Relaxed surfaces of ThRu2Ga2 (Fddd)

Miller indices refer to the conventional cell with roughly a = 4.9 Å, b = 10.9 Å, c = 14.0 Å. A slab's termination, or an adsorbate's site, needn't be the most stable one. Unless it was free, the lattice is the bulk crystal's, which may come from another functional.

A (111) slab (12 Ga, 12 Ru and 6 Th atoms), relaxed in r2SCAN:
30
Lattice="5.9824 0 0 1.0118 7.3336 0 0 0 27.3633" pbc="T T F"
Ga 4.809 6.891 8.009
Th 4.145 3.593 8.29
Ru 6.312 4.98 8.575
Ga 0.946 2.607 8.922
Ru 5.54 0.619 9.35
Ga 2.391 6.256 9.534
Ru 2.604 1.005 9.602
Ru 2.637 3.896 10.298
Ga 4.445 2.054 10.929
Th 5.471 5.862 11.001
Th 1.541 1.613 12.089
Ga 2.602 5.316 12.299
Ru 4.415 3.618 12.785
Ga 4.573 1.276 13.498
Ru 4.503 6.42 13.572
Ru 1.479 6.876 13.792
Ga 6.38 4.686 13.866
Ru 0.556 2.344 14.579
Ga 2.369 0.647 15.065
Th 3.43 4.349 15.274
Th 5.482 0.1 16.362
Ga 6.508 3.909 16.434
Ru 2.334 2.066 17.066
Ru 2.367 4.957 17.761
Ga 3.591 7.04 17.83
Ru 5.413 5.343 18.014
Ga 4.024 3.355 18.442
Ru 4.641 0.982 18.788
Th 0.825 2.369 19.074
Ga 1.174 6.405 19.355

A (101) slab (20 Ga, 20 Ru and 10 Th atoms), relaxed in r2SCAN:
50
Lattice="7.4031 0 0 0 10.9063 0 0 0 25.8845" pbc="T T F"
Ru 3.1 1.696 8.007
Ru 6.801 9.21 8.007
Ga 0.886 0.456 8.083
Ga 4.588 10.45 8.083
Ga 4.965 3.422 8.155
Ga 1.263 7.484 8.155
Th 1.567 3.529 8.518
Th 5.269 7.377 8.518
Ru 6.112 1.35 8.785
Ru 2.411 9.556 8.785
Ru 6.303 4.095 10.103
Ru 2.601 6.811 10.103
Ga 4.01 4.797 10.497
Ga 0.308 6.109 10.497
Th 4.023 1.449 10.639
Th 0.321 9.458 10.639
Ga 0.089 1.932 10.699
Ga 3.791 8.974 10.699
Ru 1.671 4.05 11.067
Ru 5.372 6.857 11.067
Ru 1.683 1.409 12.51
Ru 5.385 9.498 12.51
Ga 6.801 0.638 12.942
Ga 3.099 3.46 12.942
Th 6.801 4.056 12.942
Th 3.099 6.85 12.942
Ga 6.801 7.447 12.942
Ga 3.099 10.268 12.942
Ru 4.516 1.409 13.374
Ru 0.814 9.498 13.374
Ru 4.528 4.05 14.817
Ru 0.827 6.857 14.817
Th 2.176 1.449 15.245
Ga 6.11 1.932 15.185
Ga 2.408 8.974 15.185
Th 5.878 9.458 15.245
Ga 2.189 4.797 15.387
Ga 5.891 6.109 15.387
Ru 7.299 4.095 15.781
Ru 3.598 6.811 15.781
Ru 0.087 1.35 17.1
Ru 3.788 9.556 17.1
Th 4.632 3.529 17.367
Th 0.93 7.377 17.367
Ga 1.234 3.422 17.73
Ga 4.935 7.484 17.73
Ga 5.313 0.456 17.801
Ga 1.611 10.45 17.801
Ru 3.099 1.696 17.877
Ru 6.801 9.21 17.877

A (010) slab (12 Ga, 12 Ru and 6 Th atoms), relaxed in r2SCAN:
30
Lattice="4.9205 0 0 2.4602 6.9823 0 0 0 30.5738" pbc="T T F"
Ga 0.615 1.746 7.778
Ru 1.669 3.821 8.632
Th 4.305 5.237 8.588
Ru 6.942 6.653 8.632
Ga 3.075 1.746 8.981
Ga 1.845 5.237 10.698
Ru 3.015 0.29 11.147
Th 0.615 1.746 11.107
Ru 3.135 3.201 11.147
Ga 4.305 5.237 11.895
Ga 3.075 1.746 13.224
Ru 4.279 3.754 13.94
Ru 4.331 6.719 13.94
Th 1.845 5.237 13.987
Ga 0.615 1.746 14.558
Ga 4.305 5.237 16.015
Ru 0.589 0.263 16.633
Th 3.075 1.746 16.587
Ru 5.562 3.228 16.633
Ga 1.845 5.237 17.35
Ga 0.615 1.746 18.679
Ru 1.785 3.781 19.427
Ru 6.826 6.692 19.427
Th 4.305 5.237 19.466
Ga 3.075 1.746 19.876
Ga 1.845 5.237 21.593
Ru 2.899 0.33 21.942
Ru 3.252 3.162 21.942
Th 0.615 1.746 21.986
Ga 4.305 5.237 22.796

A (133) slab (20 Ga, 20 Ru and 10 Th atoms), relaxed in r2SCAN:
50
Lattice="8.8594 0 0 3.3565 8.5408 0 0 0 27.0458" pbc="T T F"
Ga 0.609 0.264 8.062
Ru 3.761 3.474 8.232
Ga 1.351 2.876 8.292
Ga 5.146 1.322 8.493
Ru 8.375 4.599 8.519
Th 2.918 5.684 8.608
Ru 10.497 8.41 8.852
Ga 6.042 3.95 8.955
Th 7.671 6.87 9.048
Ru 2.669 0.998 9.263
Ru 3.99 7.572 10.308
Ga 9.564 4.527 10.619
Th 8.207 1.576 10.663
Ru 5.04 0.148 10.881
Ga 10.419 7.221 11.026
Th 3.829 2.739 11.197
Ru 7.124 4.196 11.21
Ga 5.201 5.654 11.167
Ga 5.987 8.313 11.484
Ru 2.727 5.217 11.804
Ru 9.465 3.27 12.767
Ga 6.214 0.312 13.059
Th 8.257 5.851 13.245
Ga 7.022 2.916 13.398
Ru 5.063 4.408 13.391
Ga 1.838 1.337 13.648
Ru 7.152 8.385 13.655
Th 3.959 6.942 13.801
Ga 2.646 3.941 13.987
Ru 8.254 0.982 14.279
Ru 9.489 7.576 15.242
Ga 6.228 4.48 15.561
Ru 1.735 0.056 15.836
Th 5.03 1.513 15.849
Ga 7.015 7.139 15.879
Ga 10.656 5.572 16.019
Ru 3.819 4.104 16.165
Th 9.512 2.676 16.382
Ga 11.512 8.266 16.426
Ru 8.226 5.221 16.738
Ru 6.19 3.254 17.783
Th 4.545 5.923 17.998
Ga 2.817 0.303 18.091
Ru 10.578 4.383 18.194
Th 9.298 7.109 18.438
Ru 3.841 8.194 18.526
Ga 3.713 2.93 18.553
Ru 5.098 0.778 18.814
Ga 7.509 1.376 18.754
Ga 8.251 3.988 18.984
